Relaxed crystal structures

CaNd2Ta2N6 (I4/mmm), relaxed in r2SCAN:
{"group": "I4/mmm", "cell": {"a": 4.028, "c": 19.625}, "sites": [["Ca", "2a", 0, 0, 0], ["Nd", "4e", 0, 0, 0.1779], ["Ta", "4e", 0, 0, 0.3988], ["N", "4e", 0, 0, 0.3016], ["N", "8g", 0, 0.5, 0.085]]}

Ba2CeTa2N6 (I4/mmm), relaxed in r2SCAN:
{"group": "I4/mmm", "cell": {"a": 4.046, "c": 21.379}, "sites": [["Ba", "4e", 0, 0, 0.1837], ["Ce", "2a", 0, 0, 0], ["Ta", "4e", 0, 0, 0.407], ["N", "4e", 0, 0, 0.3195], ["N", "8g", 0, 0.5, 0.0693]]}
